Relaxed structures: P6/mmm YSi2(10-10) on I-42d CuInTe2(001)

5 cells of YSi2(10-10) on 2 of CuInTe2(001), with [1-21-6] along [110]; the film is strained by −1.2% and −3.4% in the plane and +3.4% along its normal. The learned potential PET-MAD placed the film on the substrate, for up to three pairs of terminations. DFT then relaxed up to 6 Å on each side of the interface, with the rest of the substrate held and the rest of the film rigid, and the same atoms of each slab alone.

The interface (16 Cu, 16 In, 40 Si, 32 Te and 20 Y atoms), relaxed in r2SCAN+rVV10:
124
Lattice="6.2088 6.2088 0 -6.2088 6.2088 0 0 0 51.84" pbc="T T F"
Te 1.667 4.446 6.586
Te 1.667 10.655 6.586
Cu 0.487 3.672 8.616
Cu 0.487 9.881 8.616
In -3.581 5.711 8.705
In 2.628 5.711 8.705
Te 1.563 1.746 10.022
Te 1.563 7.954 10.022
Te -1.471 4.439 10.073
Te -1.471 10.648 10.073
In 0.004 0.044 11.642
Cu -3.09 3.091 11.594
In 0.004 6.253 11.642
Cu -3.09 9.3 11.594
Te -4.444 4.657 13.169
Te 1.765 4.657 13.169
Te -1.765 7.761 13.169
Te 4.444 7.761 13.169
In 0 3.104 14.72
Cu -3.104 6.209 14.72
Cu 3.104 6.209 14.72
In 0 9.313 14.72
Te -1.552 4.869 16.271
Te 4.657 4.869 16.271
Te -4.657 7.548 16.271
Te 1.552 7.548 16.271
Cu 0 0 17.822
In -3.104 3.104 17.822
In 3.104 3.104 17.822
Cu 0 6.209 17.822
Te -1.34 1.552 19.372
Te 1.34 4.657 19.372
Te -1.34 7.761 19.372
Te 1.34 10.865 19.372
Cu 0 3.104 20.923
In -3.104 6.209 20.923
In 3.104 6.209 20.923
Cu 0 9.313 20.923
Te 1.552 1.765 22.474
Te -1.552 4.444 22.474
Te 1.552 7.973 22.474
Te -1.552 10.653 22.474
In 0 0 24.025
Cu -3.104 3.104 24.025
Cu 3.104 3.104 24.025
In 0 6.209 24.025
Te -4.444 4.657 25.576
Te 1.765 4.657 25.576
Te -1.765 7.761 25.576
Te 4.444 7.761 25.576
In -0.046 3.118 27.086
Cu -3.073 6.224 27.135
In 0.06 9.205 27.105
Cu 3.127 6.252 27.161
Te -4.717 7.549 28.584
Te 4.768 4.847 28.662
Te -1.527 4.85 28.732
Te 1.642 7.641 28.726
In 2.57 3.535 29.95
In 2.18 10.21 30.149
Te -1.359 1.655 30.907
Te -1.341 7.76 30.898
Cu -0.048 11.468 30.938
Cu -0.258 5.098 31.027
Si 1.737 4.7 32.118
Si 0.823 0.882 32.157
Si 2.709 8.363 32.232
Si -2.177 5.677 32.261
Si -0.743 9.792 32.331
Y -0.73 3.384 33.481
Y -4.514 4.63 33.487
Y 4.157 5.915 33.458
Y 0.473 7.091 33.504
Y -3.233 8.4 33.498
Si 0.47 0.911 34.498
Si 1.711 4.633 34.499
Si -1.997 5.892 34.591
Si 2.993 8.381 34.551
Si -0.765 9.596 34.624
Si -1.364 1.522 35.789
Si 3.552 4.051 35.807
Si -0.11 5.252 35.811
Si -3.904 6.516 35.792
Si 1.153 8.975 35.813
Y 1.101 2.8 37.001
Y -2.601 4.027 37.031
Y 2.355 6.498 37.021
Y -1.38 7.755 37.029
Y -0.137 11.476 37.029
Si -1.364 1.543 38.185
Si 3.603 4.026 38.185
Si -0.122 5.268 38.185
Si -3.847 6.51 38.185
Si 1.12 8.993 38.185
Si 0.499 0.921 39.452
Si 1.741 4.646 39.452
Si -1.984 5.888 39.452
Si 2.983 8.372 39.452
Si -0.742 9.613 39.452
Y -0.742 3.404 40.562
Y -4.468 4.646 40.562
Y 4.225 5.888 40.562
Y 0.499 7.13 40.562
Y -3.226 8.371 40.562
Si 0.503 0.923 41.782
Si 1.745 4.649 41.782
Si -1.981 5.891 41.782
Si 2.986 8.374 41.782
Si -0.739 9.616 41.782
Si -1.361 1.539 43.051
Si 3.606 4.022 43.051
Si -0.12 5.264 43.051
Si -3.845 6.506 43.051
Si 1.122 8.99 43.051
Y 1.124 2.784 44.226
Y -2.601 4.025 44.226
Y 2.366 6.509 44.226
Y -1.36 7.75 44.226
Y -0.118 11.476 44.226
Si -1.356 1.54 45.34
Si 3.611 4.023 45.34
Si -0.114 5.265 45.34
Si -3.839 6.507 45.34
Si 1.128 8.99 45.34

The strained slab of P6/mmm YSi2(10-10) alone (40 Si and 20 Y atoms), relaxed in r2SCAN+rVV10:
60
Lattice="6.2088 6.2088 0 -6.2088 6.2088 0 0 0 26.88" pbc="T T F"
Si 0.503 0.949 6.95
Si 1.745 4.675 6.949
Si -1.981 5.917 6.949
Si -0.739 9.643 6.95
Si 2.986 8.4 6.95
Y -0.738 3.433 8.077
Y -4.463 4.675 8.079
Y 4.229 5.917 8.079
Y 0.504 7.159 8.078
Y -3.222 8.4 8.078
Si 0.505 0.95 9.219
Si 1.746 4.675 9.218
Si -1.979 5.916 9.218
Si 2.988 8.4 9.219
Si -0.738 9.642 9.219
Si -1.358 1.57 10.478
Si 3.608 4.053 10.478
Si -0.117 5.295 10.477
Si -3.841 6.537 10.478
Si 1.125 9.02 10.477
Y 1.127 2.812 11.682
Y -2.599 4.053 11.682
Y 2.369 6.537 11.682
Y -1.357 7.779 11.683
Y -0.115 11.504 11.682
Si -1.355 1.57 12.807
Si 3.612 4.053 12.807
Si -0.113 5.295 12.807
Si -3.838 6.537 12.807
Si 1.129 9.02 12.807
Si 0.508 0.948 14.074
Si 1.75 4.673 14.074
Si -1.975 5.915 14.074
Si 2.992 8.399 14.074
Si -0.733 9.641 14.074
Y -0.733 3.432 15.184
Y -4.459 4.673 15.184
Y 4.234 5.915 15.184
Y 0.508 7.157 15.184
Y -3.217 8.399 15.184
Si 0.512 0.951 16.403
Si 1.754 4.676 16.403
Si -1.972 5.918 16.403
Si 2.995 8.401 16.403
Si -0.73 9.643 16.403
Si -1.352 1.566 17.673
Si 3.615 4.05 17.673
Si -0.111 5.292 17.673
Si -3.836 6.533 17.673
Si 1.131 9.017 17.673
Y 1.133 2.811 18.847
Y -2.592 4.052 18.847
Y 2.375 6.536 18.847
Y -1.351 7.778 18.847
Y -0.109 11.503 18.847
Si -1.347 1.567 19.961
Si 3.621 4.051 19.961
Si -0.105 5.292 19.961
Si -3.83 6.534 19.961
Si 1.137 9.018 19.961
